Relaxed structures from a DFT study of BH2 adsorbed on Mo(110) precovered with 8.9 Cl per nm²

They can include metastable forms and reference structures, such as a clean host or a free molecule. Learned potentials proposed many of the starting structures, and made any amorphous part.

A slab (BCl10H2Mo64), relaxed in rev-vdW-DF2 with the first 32 atoms held:
77
Lattice="10.9074 0 0 -3.6358 10.2836 0 0 0 22.5" pbc="T T F"
Mo 0 0 6
Mo 2.727 0 6
Mo 5.454 0 6
Mo 8.181 0 6
Mo -0.909 2.571 6
Mo 1.818 2.571 6
Mo 4.545 2.571 6
Mo 7.272 2.571 6
Mo -1.818 5.142 6
Mo 0.909 5.142 6
Mo 3.636 5.142 6
Mo 6.363 5.142 6
Mo -2.727 7.713 6
Mo 0 7.713 6
Mo 2.727 7.713 6
Mo 5.454 7.713 6
Mo 0.909 1.285 8.226
Mo 3.636 1.285 8.226
Mo 6.363 1.285 8.226
Mo 9.089 1.285 8.226
Mo 0 3.856 8.226
Mo 2.727 3.856 8.226
Mo 5.454 3.856 8.226
Mo 8.181 3.856 8.226
Mo -0.909 6.427 8.226
Mo 1.818 6.427 8.226
Mo 4.545 6.427 8.226
Mo 7.272 6.427 8.226
Mo -1.818 8.998 8.226
Mo 0.909 8.998 8.226
Mo 3.636 8.998 8.226
Mo 6.363 8.998 8.226
Mo 2.72 0.007 10.45
Mo 7.261 2.556 10.389
Mo -1.813 5.149 10.393
Mo 0.007 7.723 10.373
Mo 1.815 10.279 10.357
Mo 8.184 -0.001 10.451
Mo 4.543 2.574 10.451
Mo 9.992 2.572 10.468
Mo 0.906 5.137 10.463
Mo 6.366 5.136 10.468
Mo 2.735 7.708 10.45
Mo 8.177 7.708 10.462
Mo 10.895 0.005 10.563
Mo 1.801 2.579 10.554
Mo 3.645 5.132 10.563
Mo 5.467 7.7 10.555
Mo 6.335 1.247 12.466
Mo 8.195 3.876 12.458
Mo -0.887 6.459 12.534
Mo 0.913 9.004 12.502
Mo 3.692 1.23 12.662
Mo 0.888 1.293 12.653
Mo 2.735 3.843 12.662
Mo 4.557 6.411 12.653
Mo 3.565 9.032 12.663
Mo 6.347 9.002 12.662
Mo 9.01 1.339 12.783
Mo 5.53 3.799 12.782
Mo -0.014 3.93 12.768
Mo 7.346 6.439 12.77
Mo 1.733 6.45 12.762
Mo -1.769 8.926 12.761
B 0.067 7.808 14.131
H 0.804 8.854 14.359
Cl 2.222 0.378 14.547
Cl 7.169 2.427 14.495
Cl -1.806 5.162 14.485
Cl 3.25 7.364 14.548
Cl -0.372 2.169 14.631
Cl 4.006 2.892 14.602
Cl 1.491 4.763 14.626
Cl 5.803 5.515 14.63
Cl 7.629 8.136 14.626
Cl 5.026 9.884 14.603
H -0.212 7.417 15.237

A slab (BCl10H2Mo64), relaxed in rev-vdW-DF2 with the first 32 atoms held:
77
Lattice="10.9074 0 0 -3.6358 10.2836 0 0 0 22.5" pbc="T T F"
Mo 0 0 6
Mo 2.727 0 6
Mo 5.454 0 6
Mo 8.181 0 6
Mo -0.909 2.571 6
Mo 1.818 2.571 6
Mo 4.545 2.571 6
Mo 7.272 2.571 6
Mo -1.818 5.142 6
Mo 0.909 5.142 6
Mo 3.636 5.142 6
Mo 6.363 5.142 6
Mo -2.727 7.713 6
Mo 0 7.713 6
Mo 2.727 7.713 6
Mo 5.454 7.713 6
Mo 0.909 1.285 8.226
Mo 3.636 1.285 8.226
Mo 6.363 1.285 8.226
Mo 9.089 1.285 8.226
Mo 0 3.856 8.226
Mo 2.727 3.856 8.226
Mo 5.454 3.856 8.226
Mo 8.181 3.856 8.226
Mo -0.909 6.427 8.226
Mo 1.818 6.427 8.226
Mo 4.545 6.427 8.226
Mo 7.272 6.427 8.226
Mo -1.818 8.998 8.226
Mo 0.909 8.998 8.226
Mo 3.636 8.998 8.226
Mo 6.363 8.998 8.226
Mo 2.723 0.005 10.419
Mo 1.824 2.575 10.443
Mo 4.556 2.561 10.364
Mo 3.649 5.14 10.406
Mo 6.358 5.135 10.38
Mo -2.722 7.71 10.361
Mo 0.008 0.006 10.464
Mo -0.902 2.572 10.548
Mo 7.272 2.567 10.488
Mo -1.82 5.145 10.495
Mo 0.874 5.165 10.513
Mo -0.011 7.727 10.488
Mo 2.709 7.727 10.516
Mo 5.453 7.709 10.454
Mo 1.811 10.281 10.502
Mo 8.172 0.009 10.554
Mo 3.704 1.36 12.498
Mo 7.304 6.491 12.517
Mo -1.893 8.906 12.491
Mo 5.4 3.818 12.554
Mo 2.684 3.92 12.581
Mo 1.884 6.368 12.579
Mo 3.63 8.968 12.648
Mo 9.124 1.276 12.655
Mo 0.034 3.839 12.653
Mo 4.595 6.422 12.686
Mo 6.325 8.985 12.711
Mo 0.992 1.282 12.761
Mo 6.349 1.36 12.816
Mo 8.039 3.918 12.774
Mo -0.946 6.425 12.849
Mo 0.814 9.028 12.774
H 4.992 5.073 14.028
B 6.358 5.201 14.038
Cl -0.847 10.218 14.425
Cl -2.547 7.522 14.547
Cl 10.435 0.355 14.618
Cl 7.906 2.164 14.631
Cl 4.789 2.432 14.558
Cl 1.469 3.087 14.624
Cl -1.242 4.662 14.606
Cl 0.798 7.146 14.629
Cl 4.858 7.977 14.618
Cl 2.403 9.835 14.614
H 6.57 5.26 15.223

A slab (BCl10H2Mo64), relaxed in rev-vdW-DF2 with the first 32 atoms held:
77
Lattice="10.9074 0 0 -3.6358 10.2836 0 0 0 22.5" pbc="T T F"
Mo 0 0 6
Mo 2.727 0 6
Mo 5.454 0 6
Mo 8.181 0 6
Mo -0.909 2.571 6
Mo 1.818 2.571 6
Mo 4.545 2.571 6
Mo 7.272 2.571 6
Mo -1.818 5.142 6
Mo 0.909 5.142 6
Mo 3.636 5.142 6
Mo 6.363 5.142 6
Mo -2.727 7.713 6
Mo 0 7.713 6
Mo 2.727 7.713 6
Mo 5.454 7.713 6
Mo 0.909 1.285 8.226
Mo 3.636 1.285 8.226
Mo 6.363 1.285 8.226
Mo 9.089 1.285 8.226
Mo 0 3.856 8.226
Mo 2.727 3.856 8.226
Mo 5.454 3.856 8.226
Mo 8.181 3.856 8.226
Mo -0.909 6.427 8.226
Mo 1.818 6.427 8.226
Mo 4.545 6.427 8.226
Mo 7.272 6.427 8.226
Mo -1.818 8.998 8.226
Mo 0.909 8.998 8.226
Mo 3.636 8.998 8.226
Mo 6.363 8.998 8.226
Mo 5.457 0.013 10.394
Mo 8.174 0.02 10.45
Mo 4.569 2.542 10.434
Mo 7.28 2.572 10.439
Mo 6.347 5.119 10.444
Mo -1.791 5.162 10.372
Mo 0.014 7.724 10.391
Mo 2.712 0.004 10.47
Mo 10.895 0.002 10.54
Mo 1.8 2.568 10.526
Mo 9.982 2.592 10.491
Mo 0.908 5.143 10.47
Mo 3.633 5.137 10.515
Mo 2.737 7.703 10.461
Mo 5.44 7.72 10.51
Mo 8.166 7.714 10.462
Mo 8.271 4.062 12.505
Mo 0.884 8.956 12.48
Mo 6.225 1.161 12.602
Mo 0.871 1.284 12.617
Mo 2.849 3.734 12.595
Mo -0.883 6.425 12.589
Mo 7.277 6.496 12.582
Mo 8.966 1.285 12.735
Mo 5.494 3.862 12.659
Mo 4.571 6.356 12.678
Mo 3.594 8.998 12.652
Mo 6.3 9.01 12.671
Mo 3.601 1.287 12.777
Mo 0.05 3.94 12.85
Mo 1.715 6.378 12.782
Mo -1.788 8.883 12.783
B 0.047 7.775 14.157
Cl 7.408 2.625 14.309
H 0.843 8.753 14.339
Cl 3.238 7.37 14.523
Cl 2.087 0.352 14.558
Cl -0.371 2.138 14.584
Cl 1.765 4.576 14.627
Cl -1.489 5.069 14.565
Cl 7.547 7.97 14.588
Cl 5.021 9.9 14.65
Cl 5.043 0.935 14.803
Cl 5.416 5.15 14.771
H -0.21 7.434 15.285

A slab (Cl10Mo64), relaxed in rev-vdW-DF2 with the first 32 atoms held:
74
Lattice="10.9074 0 0 -3.6358 10.2836 0 0 0 22.5" pbc="T T F"
Mo 0 0 6
Mo 2.727 0 6
Mo 5.454 0 6
Mo 8.181 0 6
Mo -0.909 2.571 6
Mo 1.818 2.571 6
Mo 4.545 2.571 6
Mo 7.272 2.571 6
Mo -1.818 5.142 6
Mo 0.909 5.142 6
Mo 3.636 5.142 6
Mo 6.363 5.142 6
Mo -2.727 7.713 6
Mo 0 7.713 6
Mo 2.727 7.713 6
Mo 5.454 7.713 6
Mo 0.909 1.285 8.226
Mo 3.636 1.285 8.226
Mo 6.363 1.285 8.226
Mo 9.089 1.285 8.226
Mo 0 3.856 8.226
Mo 2.727 3.856 8.226
Mo 5.454 3.856 8.226
Mo 8.181 3.856 8.226
Mo -0.909 6.427 8.226
Mo 1.818 6.427 8.226
Mo 4.545 6.427 8.226
Mo 7.272 6.427 8.226
Mo -1.818 8.998 8.226
Mo 0.909 8.998 8.226
Mo 3.636 8.998 8.226
Mo 6.363 8.998 8.226
Mo 2.722 0.004 10.441
Mo 8.185 0.006 10.448
Mo 4.549 2.577 10.447
Mo 7.264 2.559 10.394
Mo 0.905 5.136 10.447
Mo -1.81 5.153 10.396
Mo 0.013 7.731 10.389
Mo 2.732 7.71 10.442
Mo 8.177 7.708 10.446
Mo 1.804 10.265 10.388
Mo -0.907 2.57 10.471
Mo 6.361 5.143 10.471
Mo 10.895 0.009 10.555
Mo 1.805 2.579 10.554
Mo 3.649 5.133 10.555
Mo 5.466 7.703 10.555
Mo 6.34 1.254 12.494
Mo 8.181 3.858 12.476
Mo -0.887 6.459 12.495
Mo 0.909 8.998 12.505
Mo 0.922 1.276 12.654
Mo 3.716 1.257 12.667
Mo 2.727 3.856 12.65
Mo 4.53 6.437 12.654
Mo 1.74 6.455 12.668
Mo -1.766 8.934 12.667
Mo 6.362 8.999 12.65
Mo 3.583 9.064 12.668
Mo 9.036 1.326 12.772
Mo 5.51 3.819 12.772
Mo -0.05 3.896 12.77
Mo 7.326 6.393 12.772
Cl 2.345 0.271 14.543
Cl 7.202 2.473 14.504
Cl -1.753 5.236 14.503
Cl 3.108 7.444 14.544
Cl -0.317 2.153 14.636
Cl 3.985 2.902 14.597
Cl 1.469 4.811 14.599
Cl 5.77 5.562 14.635
Cl 7.682 8.131 14.599
Cl 5.043 9.867 14.598
